Relaxed point defects in Al4Si (I4/m)

Each is one defect in a periodic cell, named by the atoms that it adds and removes. Nearby atoms may have rearranged, and its site needn't be the most stable one. Unless it was free, the lattice is the bulk crystal's, which may come from another functional.

One interstitial N atom (Al60NSi15), relaxed in r2SCAN with the lattice free:
76
Lattice="-3.1017 -9.3052 6.0415 9.3052 -3.1017 6.0415 3.1017 9.3052 6.0415" pbc="T T T"
Si 0.027 -0.006 0.034
Al 0.648 -1.862 2.014
Al 1.854 0.641 2.011
Al 1.232 -3.74 4.029
Al 2.443 -1.218 4.021
Al 3.728 1.264 4.027
Al 1.239 2.465 4.024
Al 2.48 4.936 4.027
Al 4.856 -2.452 4.099
Al -1.852 -6.84 6.037
Al 1.856 -5.57 6.037
Al -0.633 -4.351 6.038
Al 0.642 -1.862 6.033
Al 4.333 -0.629 6.044
Al 1.852 0.646 6.044
Al 5.558 1.847 6.031
Si 3.104 3.1 6.037
Al 4.356 5.554 6.044
Al 5.57 -4.367 6.066
Si 3.079 -3.1 6.075
Al 6.841 -1.84 6.066
Al 2.468 -7.435 8.045
Si 6.223 -6.192 8.037
Si 6.188 -0.016 8.037
Al 1.268 2.476 8.048
Al 4.94 3.723 8.048
Si 0.002 -6.205 8.055
Al 3.737 -4.969 8.053
Al 1.252 -3.747 8.053
Al 7.462 -3.733 8.06
Al 4.95 -2.474 8.06
Al 2.459 -1.243 8.056
Al 8.675 -1.238 8.053
Si 0.05 0.02 8.071
Al 3.739 1.235 8.051
Al 7.422 2.439 8.054
Al 2.469 4.964 8.051
Si 6.158 6.179 8.071
Si 3.082 -9.259 10.045
Si 9.329 3.052 10.045
Al 6.849 -8.058 10.064
Al 4.345 -6.851 10.061
Al 1.867 -5.571 10.066
Al 8.071 -5.573 10.063
Al 5.576 -4.36 10.056
Si 3.118 -3.121 10.079
Si 9.294 -3.086 10.079
Al 0.663 -1.888 10.062
Al 6.835 -1.848 10.056
Al 4.34 -0.635 10.063
Al 1.874 0.634 10.071
Al 8.066 0.643 10.061
Al 5.562 1.85 10.064
Si 3.104 3.1 10.062
Al 6.806 4.311 10.086
Si 6.202 -6.23 12.041
Si 6.21 0.023 12.041
Al 4.964 -8.667 12.083
Al 3.731 -4.976 12.072
Al 7.469 -3.739 12.05
Al 4.942 -2.468 12.05
Al 2.464 -1.244 12.075
Al 8.68 -1.231 12.072
Al 3.739 1.245 12.079
Al 9.955 1.25 12.072
Al 7.448 2.459 12.083
Al 11.18 3.727 12.086
Al 5.554 -4.453 14.017
Al 6.858 -1.754 14.017
Al 6.842 -8.077 14.087
Al 8.096 -5.605 14.072
Al 4.315 -0.602 14.072
Al 8.091 0.659 14.095
N 6.206 -3.104 15.1
Al 8.707 -1.213 16.128
Al 7.555 -3.756 16.182
